Relaxed point defects in TiBeK2O4 (Pca21)

Each is one defect in a periodic cell, named by the atoms that it adds and removes. Nearby atoms may have rearranged, and its site needn't be the most stable one. Unless it was free, the lattice is the bulk crystal's, which may come from another functional.

Ba in place of one K atom (BaBe16K31O64Ti16, charge +1), loosely relaxed in r2SCAN+rVV10:
128
Lattice="0 -10.6723 0 -10.7447 0 0 0 0 -15.2779" pbc="T T T"
O -2.349 -6.986 -14.972
O -7.681 -3.678 -14.958
O -2.314 -1.655 -14.96
O -7.625 -8.988 -14.921
K -10.736 -7.987 -14.47
K -5.11 -8.038 -14.373
K -10.649 -2.63 -14.36
Be -7.917 -10.499 -14.295
Be -2.565 -5.508 -14.293
Be -7.923 -5.149 -14.315
K -5.237 -2.704 -14.344
Be -2.548 -0.164 -14.312
O -1.095 -10.288 -13.716
O -6.474 -5.769 -13.739
O -1.1 -4.956 -13.719
O -6.486 -0.424 -13.72
O -3.61 -0.215 -13.06
O -8.947 -10.314 -13.011
O -3.604 -5.616 -13.011
O -8.932 -5.105 -13.013
Ba -7.973 -7.751 -12.455
Ti -10.648 -10.628 -12.398
K -2.545 -8.242 -12.433
Ti -5.295 -5.367 -12.401
Ti -10.649 -5.305 -12.408
K -2.573 -2.898 -12.449
K -7.97 -2.418 -12.449
Ti -5.296 -0.038 -12.412
O -5.621 -9.004 -11.851
O -0.091 -7.042 -11.891
O -5.586 -3.683 -11.824
O -0.115 -1.67 -11.845
O -0.191 -9.54 -10.98
O -5.694 -6.504 -11.035
O -0.14 -4.205 -10.995
O -5.519 -1.151 -11.005
Be -10.695 -7.98 -10.529
Be -5.352 -8.048 -10.524
K -2.543 -5.561 -10.471
Be -5.313 -2.71 -10.513
Be -10.67 -2.633 -10.517
K -2.569 -0.289 -10.483
K -7.934 -10.49 -10.387
K -7.96 -4.96 -10.383
O -3.828 -8.24 -9.985
O -9.162 -7.713 -9.974
O -3.798 -2.99 -9.949
O -9.168 -2.367 -9.91
O -1.027 -7.596 -9.368
O -6.407 -8.419 -9.325
O -6.372 -3.03 -9.299
O -1.022 -2.296 -9.348
K -10.591 -10.671 -8.571
Ti -2.596 -8.172 -8.643
Ti -7.963 -7.832 -8.599
K -5.177 -5.362 -8.614
K -10.567 -5.315 -8.575
Ti -2.58 -2.852 -8.607
Ti -7.942 -2.483 -8.573
K -5.174 -0.034 -8.59
O -2.339 -9.798 -7.887
O -7.666 -6.209 -7.845
O -2.297 -4.467 -7.831
O -7.655 -0.867 -7.806
O -8.488 -9.028 -7.35
O -3.072 -6.986 -7.361
O -3.076 -1.64 -7.354
O -8.454 -3.695 -7.331
Be -8.2 -10.502 -6.653
K -5.496 -7.968 -6.704
K -0.167 -8.046 -6.694
Be -2.819 -5.508 -6.664
Be -8.195 -5.177 -6.662
K -0.139 -2.723 -6.686
K -5.488 -2.633 -6.682
Be -2.829 -0.154 -6.683
O -4.261 -10.266 -6.08
O -9.63 -5.756 -6.086
O -4.256 -4.939 -6.079
O -9.627 -0.423 -6.076
O -1.756 -0.24 -5.456
O -7.143 -10.365 -5.417
O -1.759 -5.627 -5.421
O -7.139 -5.07 -5.425
Ti -5.463 -10.617 -4.769
K -2.792 -8.242 -4.802
K -8.15 -7.756 -4.806
Ti -0.075 -5.399 -4.767
Ti -5.461 -5.293 -4.769
K -2.786 -2.901 -4.812
K -8.152 -2.432 -4.803
Ti -0.082 -0.041 -4.774
O -10.54 -9.025 -4.188
O -5.204 -6.994 -4.202
O -10.556 -3.705 -4.177
O -5.21 -1.644 -4.187
O -5.207 -9.512 -3.359
O -10.534 -6.505 -3.36
O -5.221 -4.171 -3.367
O -10.604 -1.174 -3.379
K -8.193 -10.401 -2.865
Be -0.016 -8.056 -2.888
Be -5.417 -7.956 -2.896
K -2.823 -5.594 -2.86
Be -0.057 -2.722 -2.887
Be -5.43 -2.616 -2.884
K -2.819 -0.284 -2.872
K -8.178 -5.04 -2.839
O -1.523 -8.291 -2.284
O -6.918 -7.679 -2.269
O -1.562 -2.992 -2.277
O -6.935 -2.342 -2.265
O -9.684 -8.424 -1.685
O -4.326 -7.612 -1.725
O -9.722 -3.034 -1.678
O -4.348 -2.283 -1.692
K -5.552 -10.657 -0.972
Ti -2.781 -8.189 -0.988
Ti -8.148 -7.819 -0.959
K -5.555 -5.318 -0.986
K -0.204 -5.334 -0.995
Ti -2.798 -2.853 -0.957
Ti -8.171 -2.466 -0.952
K -0.209 -0.049 -0.995
O -3.05 -9.815 -0.222
O -3.093 -4.461 -0.16
O -8.474 -0.845 -0.165
O -8.487 -6.218 -0.149

Ba in place of one K atom (BaBe16K31O64Ti16, charge -1, atomic moments summing to 1.7 μB), loosely relaxed in r2SCAN+rVV10:
128
Lattice="0 -10.6723 0 -10.7447 0 0 0 0 -15.2779" pbc="T T T"
O -2.323 -7.032 -14.998
O -7.661 -3.699 -15.009
O -7.573 -8.998 -14.949
O -2.427 -1.716 -14.851
K -10.742 -8.026 -14.483
K -10.679 -2.605 -14.357
Be -7.895 -10.492 -14.302
K -5.07 -7.992 -14.338
Be -2.573 -5.519 -14.349
Be -7.894 -5.161 -14.301
Be -2.555 -0.163 -14.302
K -5.236 -2.849 -14.205
O -1.075 -10.336 -13.787
O -6.492 -5.786 -13.765
O -1.119 -4.952 -13.725
O -6.467 -0.453 -13.726
O -3.678 -5.558 -13.208
O -3.612 -0.095 -13.056
O -8.915 -10.313 -13.035
O -8.94 -5.013 -13.016
Ba -8.001 -7.663 -12.551
K -7.99 -2.394 -12.475
Ti -10.634 -10.647 -12.427
Ti -10.643 -5.287 -12.427
K -2.585 -2.966 -12.424
Ti -5.306 -0.001 -12.403
K -2.572 -8.186 -12.346
Ti -5.315 -5.463 -12.286
O -0.064 -7.032 -11.911
O -5.707 -8.973 -11.833
O -0.187 -1.688 -11.827
O -5.744 -3.79 -11.651
O -0.139 -9.53 -11
O -0.129 -4.207 -10.976
O -5.525 -1.187 -11.045
O -4.917 -6.579 -10.846
Be -5.188 -8.106 -10.477
Be -10.695 -7.977 -10.549
K -2.511 -5.558 -10.465
Be -5.356 -2.73 -10.49
Be -10.677 -2.634 -10.523
K -2.512 -0.357 -10.549
K -7.901 -10.4 -10.437
K -8.009 -4.885 -10.393
O -9.163 -7.702 -9.962
O -3.794 -8.776 -9.883
O -3.81 -2.971 -9.931
O -9.164 -2.337 -9.917
O -1.065 -7.616 -9.414
O -6.363 -8.304 -9.32
O -1.011 -2.309 -9.317
O -6.37 -2.95 -9.205
K -10.548 -10.655 -8.637
Ti -2.586 -8.262 -8.606
Ti -7.934 -7.76 -8.618
K -10.588 -5.325 -8.579
K -5.198 -5.312 -8.596
Ti -2.587 -2.839 -8.591
Ti -7.966 -2.417 -8.55
K -5.165 -0.086 -8.605
O -7.714 -6.115 -7.874
O -7.689 -0.77 -7.854
O -2.292 -4.448 -7.798
O -2.149 -9.761 -7.652
O -3.138 -6.97 -7.429
O -8.415 -8.936 -7.315
O -8.473 -3.609 -7.275
O -3.074 -1.62 -7.334
K -0.108 -8.016 -6.75
Be -8.207 -10.44 -6.676
K -5.502 -7.986 -6.717
Be -2.834 -5.533 -6.689
Be -8.208 -5.117 -6.661
K -0.169 -2.674 -6.68
K -5.5 -2.625 -6.648
Be -2.784 -0.17 -6.604
O -9.633 -5.699 -6.071
O -4.25 -4.93 -6.064
O -9.661 -0.349 -6.143
O -4.246 -10.259 -6.039
O -7.155 -10.402 -5.425
O -1.764 -5.697 -5.445
O -7.137 -5.056 -5.426
O -1.771 -0.376 -5.325
K -2.75 -8.259 -4.868
Ti -5.48 -10.626 -4.754
K -8.162 -7.732 -4.792
Ti -0.102 -5.386 -4.761
Ti -5.46 -5.306 -4.768
K -2.783 -2.934 -4.799
K -8.198 -2.392 -4.791
Ti -0.066 -0.032 -4.779
O -10.578 -8.991 -4.241
O -5.162 -7.012 -4.226
O -10.673 -3.681 -4.161
O -5.189 -1.646 -4.162
O -10.539 -6.491 -3.359
O -5.214 -4.185 -3.363
O -10.392 -1.145 -3.412
O -5.298 -9.513 -3.338
Be -0.023 -8.057 -2.902
Be -5.452 -7.934 -2.893
K -2.822 -5.648 -2.877
Be -0.045 -2.654 -2.883
Be -5.457 -2.631 -2.868
K -2.898 -0.278 -2.874
K -8.129 -10.367 -2.816
K -8.172 -5.046 -2.81
O -1.547 -8.296 -2.339
O -6.943 -7.554 -2.324
O -1.568 -2.704 -2.279
O -6.98 -2.354 -2.324
O -9.693 -8.453 -1.729
O -4.346 -7.635 -1.724
O -9.747 -3.054 -1.673
O -4.416 -2.318 -1.643
Ti -2.782 -8.213 -1.017
Ti -8.151 -7.808 -0.968
K -0.216 -5.348 -0.975
Ti -2.815 -2.821 -0.958
Ti -8.176 -2.471 -0.963
K -0.23 -0.068 -1.046
K -5.505 -5.321 -0.94
K -5.543 -0.003 -0.911
O -3.022 -9.863 -0.284
O -2.954 -4.522 -0.35
O -8.465 -0.849 -0.177
O -8.561 -6.249 -0.085

Ba in place of one K atom (BaBe16K31O64Ti16, atomic moments summing to 0.8 μB), loosely relaxed in r2SCAN+rVV10:
128
Lattice="0 -10.6723 0 -10.7447 0 0 0 0 -15.2779" pbc="T T T"
O -7.597 -9.018 -14.964
O -2.32 -7.017 -15.007
O -7.668 -3.704 -15.005
O -2.415 -1.697 -14.851
K -0.002 -8.018 -14.463
Be -2.579 -5.513 -14.356
K -10.676 -2.626 -14.375
Be -7.902 -10.52 -14.311
K -5.073 -7.995 -14.341
Be -7.9 -5.17 -14.316
Be -2.562 -0.156 -14.297
K -5.233 -2.853 -14.209
O -6.507 -5.803 -13.779
O -1.083 -10.32 -13.743
O -1.123 -4.959 -13.712
O -6.47 -0.44 -13.723
O -3.688 -5.559 -13.216
O -3.618 -0.088 -13.053
O -8.936 -10.365 -13.037
O -8.958 -5.039 -13.038
Ba -8.017 -7.686 -12.55
K -7.978 -2.418 -12.473
Ti -10.635 -10.647 -12.423
Ti -10.648 -5.29 -12.421
K -2.599 -2.971 -12.422
Ti -5.307 -0.002 -12.401
K -2.591 -8.156 -12.341
Ti -5.333 -5.455 -12.283
O -0.062 -7.029 -11.904
O -5.702 -8.985 -11.815
O -0.15 -1.677 -11.848
O -5.737 -3.774 -11.656
O -0.162 -9.534 -11.024
O -0.133 -4.198 -10.99
O -5.515 -1.179 -11.043
O -4.915 -6.582 -10.845
Be -10.69 -7.98 -10.552
Be -5.197 -8.102 -10.461
K -2.527 -5.536 -10.457
Be -5.351 -2.724 -10.482
Be -10.67 -2.627 -10.522
K -2.534 -0.352 -10.543
K -7.889 -10.415 -10.431
K -8.006 -4.887 -10.385
O -9.17 -7.733 -9.96
O -3.794 -8.756 -9.861
O -3.81 -2.963 -9.923
O -9.163 -2.333 -9.929
O -1.066 -7.622 -9.422
O -6.37 -8.299 -9.317
O -1.012 -2.296 -9.337
O -6.372 -2.948 -9.21
K -10.542 -10.652 -8.635
Ti -2.577 -8.257 -8.613
Ti -7.943 -7.768 -8.607
K -10.589 -5.321 -8.573
K -5.214 -5.308 -8.589
Ti -2.58 -2.83 -8.595
Ti -7.968 -2.421 -8.558
K -5.175 -0.085 -8.589
O -7.732 -6.119 -7.881
O -7.691 -0.778 -7.853
O -2.287 -4.435 -7.799
O -2.146 -9.74 -7.657
O -3.135 -6.961 -7.462
O -8.413 -8.945 -7.314
O -8.475 -3.614 -7.288
O -3.06 -1.604 -7.346
Be -8.201 -10.449 -6.671
K -5.498 -7.983 -6.718
K -0.096 -8.015 -6.732
Be -2.83 -5.525 -6.693
Be -8.207 -5.115 -6.662
K -0.167 -2.67 -6.676
K -5.484 -2.631 -6.655
Be -2.778 -0.162 -6.6
O -9.628 -5.699 -6.063
O -4.244 -4.944 -6.067
O -9.657 -0.348 -6.138
O -4.235 -10.258 -6.038
O -1.757 -5.71 -5.456
O -7.144 -10.398 -5.428
O -7.129 -5.05 -5.437
O -1.762 -0.361 -5.328
K -2.765 -8.247 -4.855
Ti -5.473 -10.623 -4.756
K -8.149 -7.735 -4.797
Ti -0.102 -5.392 -4.763
Ti -5.458 -5.304 -4.771
K -2.784 -2.93 -4.8
K -8.188 -2.399 -4.799
Ti -0.059 -0.032 -4.774
O -10.555 -8.997 -4.22
O -5.2 -7.01 -4.217
O -10.687 -3.688 -4.162
O -5.197 -1.644 -4.167
O -10.536 -6.492 -3.357
O -5.206 -4.183 -3.368
O -10.388 -1.153 -3.413
O -5.295 -9.515 -3.336
Be -0.023 -8.052 -2.903
Be -5.447 -7.943 -2.889
K -2.821 -5.622 -2.883
Be -0.045 -2.657 -2.887
Be -5.451 -2.632 -2.874
K -2.9 -0.262 -2.879
K -8.129 -10.383 -2.824
K -8.168 -5.046 -2.825
O -1.537 -8.297 -2.328
O -6.94 -7.599 -2.274
O -1.562 -2.692 -2.272
O -6.974 -2.371 -2.317
O -9.692 -8.435 -1.705
O -4.34 -7.631 -1.73
O -9.742 -3.066 -1.68
O -4.409 -2.308 -1.649
Ti -2.78 -8.205 -1.014
Ti -8.162 -7.82 -0.953
K -0.219 -5.341 -0.983
Ti -2.811 -2.805 -0.957
Ti -8.179 -2.484 -0.967
K -0.231 -0.077 -1.04
K -5.491 -5.307 -0.932
K -5.536 -0.004 -0.921
O -3.011 -9.847 -0.267
O -2.942 -4.501 -0.339
O -8.47 -0.861 -0.185
O -8.555 -6.255 -0.122

Ba in place of one K atom (BaBe16K31O64Ti16, charge +1), loosely relaxed in HSE06:
128
Lattice="0 -10.6723 0 -10.7447 0 0 0 0 -15.2779" pbc="T T T"
O -2.372 -6.972 -14.98
O -7.701 -3.704 -14.978
O -2.338 -1.637 -14.972
O -7.641 -8.996 -14.917
K -0.011 -7.985 -14.47
K -5.123 -8.034 -14.383
K -5.269 -2.704 -14.352
K -10.675 -2.634 -14.362
Be -7.912 -10.504 -14.287
Be -2.57 -5.502 -14.285
Be -7.923 -5.167 -14.32
Be -2.546 -0.151 -14.313
O -1.091 -10.311 -13.697
O -6.479 -5.77 -13.73
O -1.102 -4.985 -13.691
O -6.483 -0.409 -13.697
O -3.621 -0.193 -13.074
O -8.946 -10.309 -13.011
O -3.627 -5.609 -13.018
O -8.936 -5.12 -13.024
Ba -7.965 -7.724 -12.464
K -2.582 -2.886 -12.453
K -7.974 -2.438 -12.455
Ti -10.633 -10.638 -12.398
K -2.545 -8.232 -12.42
Ti -5.31 -5.375 -12.402
Ti -10.627 -5.322 -12.409
Ti -5.287 -0.03 -12.409
O -0.059 -7.045 -11.885
O -5.625 -9.006 -11.842
O -5.563 -3.692 -11.818
O -0.092 -1.664 -11.837
O -0.162 -9.544 -10.997
O -5.68 -6.506 -11.041
O -0.117 -4.21 -11.014
O -5.489 -1.147 -11.017
Be -10.678 -7.989 -10.529
Be -5.347 -8.044 -10.522
K -2.539 -5.555 -10.479
Be -5.304 -2.704 -10.517
Be -10.659 -2.641 -10.52
K -2.563 -0.277 -10.493
K -7.921 -10.522 -10.384
K -7.958 -4.973 -10.394
O -3.832 -8.223 -9.962
O -9.147 -7.74 -9.972
O -3.799 -2.977 -9.931
O -9.167 -2.381 -9.893
O -1.027 -7.616 -9.382
O -1.025 -2.312 -9.363
O -6.41 -8.416 -9.335
O -6.381 -3.007 -9.318
Ti -2.591 -8.153 -8.645
Ti -7.953 -7.843 -8.603
K -5.192 -5.352 -8.605
K -10.587 -5.322 -8.575
Ti -2.575 -2.842 -8.61
Ti -7.939 -2.489 -8.574
K -10.613 -0.005 -8.569
K -5.183 -0.033 -8.583
O -2.366 -9.773 -7.887
O -7.689 -6.231 -7.844
O -2.309 -4.442 -7.822
O -7.674 -0.883 -7.803
O -8.468 -9.039 -7.366
O -3.044 -6.969 -7.371
O -3.051 -1.627 -7.368
O -8.429 -3.708 -7.347
Be -8.201 -10.508 -6.655
K -5.47 -7.968 -6.704
K -0.139 -8.036 -6.692
Be -2.813 -5.497 -6.661
Be -8.194 -5.186 -6.666
K -0.107 -2.714 -6.689
K -5.459 -2.638 -6.689
Be -2.831 -0.144 -6.687
O -4.263 -10.287 -6.062
O -9.633 -5.729 -6.072
O -4.252 -4.96 -6.059
O -9.628 -0.401 -6.06
O -1.747 -0.221 -5.472
O -7.134 -10.379 -5.429
O -1.743 -5.616 -5.426
O -7.129 -5.08 -5.44
Ti -5.473 -10.629 -4.767
K -2.791 -8.229 -4.798
K -8.147 -7.764 -4.804
Ti -0.077 -5.386 -4.76
Ti -5.47 -5.301 -4.77
K -2.778 -2.892 -4.812
K -8.148 -2.439 -4.803
Ti -0.092 -0.034 -4.775
O -10.562 -9.029 -4.18
O -5.227 -6.988 -4.191
O -10.579 -3.701 -4.168
O -5.232 -1.643 -4.179
O -5.234 -9.516 -3.374
O -10.544 -6.501 -3.373
O -5.249 -4.175 -3.38
O -10.64 -1.166 -3.391
K -8.202 -10.418 -2.866
Be -5.431 -7.964 -2.895
Be -0.022 -8.047 -2.889
K -2.83 -5.579 -2.864
Be -0.071 -2.71 -2.884
Be -5.443 -2.624 -2.883
K -2.83 -0.275 -2.873
K -8.186 -5.054 -2.843
O -1.521 -8.268 -2.268
O -1.566 -2.977 -2.255
O -6.921 -7.696 -2.246
O -6.941 -2.358 -2.247
O -9.681 -8.412 -1.694
O -4.323 -7.634 -1.737
O -9.718 -3.007 -1.69
O -4.346 -2.303 -1.703
K -5.54 -10.662 -0.973
Ti -2.781 -8.17 -0.992
K -5.537 -5.325 -0.986
K -0.196 -5.325 -0.995
Ti -2.805 -2.845 -0.952
K -0.196 -0.043 -0.997
Ti -8.153 -7.833 -0.947
Ti -8.174 -2.472 -0.943
O -3.022 -9.786 -0.218
O -8.477 -6.246 -0.144
O -3.079 -4.44 -0.145
O -8.455 -0.865 -0.146

Ba in place of one K atom (BaBe16K31O64Ti16, atomic moments summing to 0.9 μB), relaxed in HSE06:
128
Lattice="0 -10.6723 0 -10.7447 0 0 0 0 -15.2779" pbc="T T T"
O -2.321 -6.98 -15.034
O -7.663 -3.764 -15.024
O -7.646 -9.035 -14.935
O -2.336 -1.648 -14.948
K -10.735 -7.977 -14.458
K -5.099 -8.065 -14.38
Be -7.902 -10.531 -14.272
Be -2.558 -5.505 -14.302
Be -7.889 -5.247 -14.336
K -5.256 -2.779 -14.29
K -10.658 -2.627 -14.342
Be -2.532 -0.145 -14.315
O -6.529 -5.955 -13.822
O -1.075 -10.303 -13.713
O -1.064 -4.977 -13.721
O -6.475 -0.432 -13.678
O -3.584 -5.599 -13.102
O -3.603 -0.149 -13.081
O -8.947 -10.355 -13.008
O -8.922 -5.102 -13.028
Ba -7.96 -7.725 -12.453
K -2.613 -2.923 -12.454
K -7.926 -2.484 -12.462
Ti -10.637 -10.632 -12.396
K -2.56 -8.186 -12.413
Ti -5.331 -5.41 -12.406
Ti -10.614 -5.304 -12.422
Ti -5.27 -0.021 -12.399
O -0.046 -7.024 -11.884
O -5.615 -9.014 -11.822
O -0.136 -1.65 -11.824
O -5.527 -3.665 -11.742
O -0.176 -9.526 -11.007
O -6 -6.553 -11.003
O -0.117 -4.19 -11.026
O -5.425 -1.122 -10.997
Be -10.69 -7.975 -10.533
Be -5.453 -7.983 -10.508
K -2.567 -5.517 -10.548
Be -5.278 -2.704 -10.513
Be -10.656 -2.63 -10.52
K -2.557 -0.298 -10.501
K -7.9 -10.523 -10.42
K -7.967 -4.942 -10.371
O -3.901 -8.057 -9.944
O -9.184 -7.741 -9.924
O -3.766 -2.952 -9.878
O -9.151 -2.366 -9.917
O -1.068 -7.596 -9.412
O -6.441 -8.505 -9.282
O -6.363 -2.955 -9.28
O -0.993 -2.31 -9.33
Ti -2.63 -8.118 -8.662
K -5.19 -5.354 -8.677
K -10.614 -10.644 -8.575
Ti -7.966 -7.857 -8.583
K -10.591 -5.326 -8.601
Ti -2.544 -2.835 -8.572
Ti -7.941 -2.471 -8.575
K -5.181 -0.064 -8.574
O -2.426 -9.764 -7.936
O -7.666 -6.248 -7.81
O -2.284 -4.439 -7.781
O -7.693 -0.862 -7.809
O -8.418 -3.71 -7.357
O -8.508 -9.026 -7.329
O -3.016 -6.967 -7.335
O -3.028 -1.622 -7.326
Be -8.215 -10.502 -6.655
K -5.453 -7.958 -6.727
K -0.179 -8.009 -6.707
Be -8.19 -5.184 -6.666
K -5.453 -2.653 -6.692
K -0.08 -2.731 -6.685
Be -2.836 -0.118 -6.694
Be -2.808 -5.494 -6.64
O -9.646 -5.711 -6.08
O -4.262 -4.968 -6.058
O -9.633 -0.424 -6.068
O -4.267 -10.274 -6.047
O -1.739 -0.147 -5.487
O -7.144 -10.394 -5.426
O -1.749 -5.612 -5.386
O -7.143 -5.065 -5.417
Ti -5.483 -10.631 -4.763
K -2.805 -8.217 -4.787
K -8.135 -7.757 -4.812
Ti -5.479 -5.302 -4.764
K -2.772 -2.891 -4.819
K -8.149 -2.448 -4.799
Ti -0.08 -0.01 -4.787
Ti -0.071 -5.382 -4.748
O -10.515 -9.008 -4.211
O -5.247 -6.995 -4.196
O -10.577 -3.696 -4.157
O -5.22 -1.648 -4.182
O -5.272 -9.525 -3.358
O -10.515 -6.499 -3.366
O -5.244 -4.181 -3.37
O -10.63 -1.145 -3.4
K -8.182 -10.429 -2.854
Be -10.743 -8.057 -2.9
Be -5.443 -7.964 -2.887
K -2.836 -5.568 -2.852
Be -0.066 -2.687 -2.885
Be -5.444 -2.625 -2.878
K -2.83 -0.272 -2.891
K -8.169 -5.07 -2.797
O -1.507 -8.29 -2.309
O -1.571 -2.916 -2.278
O -6.947 -2.349 -2.267
O -6.917 -7.666 -2.227
O -4.303 -7.647 -1.76
O -9.669 -8.456 -1.712
O -9.721 -2.996 -1.688
O -4.358 -2.3 -1.693
Ti -2.756 -8.186 -1.019
K -0.219 -5.304 -1.003
Ti -2.799 -2.825 -0.96
K -0.181 -0.061 -0.987
Ti -8.162 -7.85 -0.941
K -5.495 -5.35 -0.947
Ti -8.159 -2.502 -0.944
K -5.529 -0.009 -0.94
O -2.993 -9.804 -0.249
O -8.582 -6.276 -0.163
O -3.013 -4.449 -0.222
O -8.438 -0.911 -0.122

Ba in place of one K atom (BaBe16K31O64Ti16, charge -1), relaxed in HSE06:
128
Lattice="0 -10.6723 0 -10.7447 0 0 0 0 -15.2779" pbc="T T T"
O -2.274 -6.993 -15.103
O -7.608 -9.028 -14.974
O -7.727 -3.687 -15.043
O -2.421 -1.683 -14.88
K -0.022 -8.02 -14.424
Be -2.631 -5.541 -14.364
K -10.695 -2.639 -14.356
Be -7.887 -10.535 -14.318
K -5.099 -7.942 -14.336
Be -7.894 -5.162 -14.334
Be -2.547 -0.149 -14.302
K -5.3 -2.991 -14.165
O -1.061 -10.351 -13.752
O -6.52 -5.72 -13.79
O -1.189 -4.973 -13.654
O -6.459 -0.456 -13.736
O -3.779 -5.695 -13.332
O -8.93 -10.444 -13.057
O -9.03 -5.03 -13.112
O -3.607 -0.088 -13.074
Ba -7.99 -7.581 -12.555
K -7.956 -2.453 -12.462
Ti -10.618 -10.66 -12.436
Ti -10.669 -5.279 -12.418
K -2.663 -2.985 -12.447
Ti -5.29 -0.021 -12.427
K -2.635 -8.106 -12.305
Ti -5.355 -5.538 -12.181
O -0.054 -6.99 -11.855
O -5.649 -9.027 -11.804
O -0.175 -1.664 -11.836
O -5.741 -3.85 -11.546
O -0.129 -9.528 -11.066
O -5.483 -1.216 -11.095
O -0.08 -4.171 -10.994
O -4.669 -6.637 -10.816
Be -10.673 -7.992 -10.55
K -2.515 -0.355 -10.59
K -7.856 -10.389 -10.473
Be -5.143 -8.101 -10.46
Be -5.351 -2.738 -10.47
Be -10.662 -2.608 -10.522
K -2.45 -5.482 -10.424
K -8.085 -4.861 -10.369
O -9.17 -7.78 -9.929
O -3.803 -2.93 -9.882
O -9.163 -2.277 -9.917
O -3.778 -8.842 -9.794
O -1.064 -7.665 -9.422
O -6.327 -8.284 -9.308
O -1.011 -2.304 -9.331
O -6.374 -2.88 -9.184
K -10.536 -10.63 -8.66
K -5.244 -5.318 -8.659
Ti -2.568 -8.265 -8.598
Ti -7.903 -7.761 -8.633
K -10.611 -5.335 -8.555
Ti -2.57 -2.805 -8.58
Ti -7.975 -2.402 -8.554
K -5.185 -0.114 -8.608
O -7.751 -6.136 -7.854
O -2.299 -4.398 -7.768
O -7.715 -0.783 -7.831
O -2.118 -9.699 -7.598
O -3.103 -6.946 -7.47
O -8.355 -8.938 -7.333
O -8.477 -3.621 -7.313
O -3.025 -1.575 -7.339
Be -8.197 -10.43 -6.674
K -5.463 -7.982 -6.737
K -0.034 -8.021 -6.746
Be -2.839 -5.516 -6.695
Be -8.217 -5.114 -6.661
K -5.461 -2.651 -6.66
K -0.145 -2.647 -6.672
Be -2.768 -0.138 -6.584
O -4.267 -4.977 -6.065
O -9.666 -0.297 -6.134
O -4.242 -10.27 -6.023
O -9.644 -5.663 -6.034
O -7.144 -10.409 -5.424
O -1.767 -5.68 -5.446
O -7.137 -5.039 -5.432
O -1.757 -0.332 -5.311
K -2.757 -8.228 -4.873
Ti -5.482 -10.632 -4.757
K -8.135 -7.734 -4.809
Ti -5.477 -5.309 -4.772
K -2.791 -2.918 -4.799
K -8.202 -2.403 -4.802
Ti -0.06 -0.007 -4.77
Ti -0.125 -5.374 -4.749
O -10.548 -8.984 -4.22
O -5.245 -7.006 -4.208
O -10.721 -3.678 -4.16
O -5.217 -1.644 -4.168
O -5.214 -4.192 -3.383
O -10.415 -1.135 -3.423
O -5.313 -9.529 -3.348
O -10.578 -6.473 -3.349
Be -5.462 -7.961 -2.887
Be -0.037 -8.044 -2.903
K -2.831 -5.615 -2.858
Be -5.466 -2.642 -2.879
Be -0.073 -2.639 -2.888
K -2.903 -0.255 -2.883
K -8.124 -10.38 -2.824
K -8.186 -5.067 -2.808
O -1.553 -8.321 -2.36
O -6.952 -7.639 -2.265
O -1.589 -2.68 -2.276
O -6.991 -2.401 -2.334
O -9.706 -8.419 -1.705
O -4.338 -7.659 -1.746
O -9.767 -3.035 -1.693
O -4.423 -2.322 -1.659
Ti -2.771 -8.208 -1.041
Ti -8.171 -7.839 -0.952
Ti -2.828 -2.793 -0.963
Ti -8.198 -2.474 -0.996
K -0.216 -0.066 -1.036
K -5.479 -5.342 -0.93
K -0.207 -5.33 -0.936
K -5.502 -0.016 -0.89
O -2.978 -9.826 -0.264
O -2.937 -4.468 -0.334
O -8.526 -6.266 -0.155
O -8.441 -0.855 -0.224
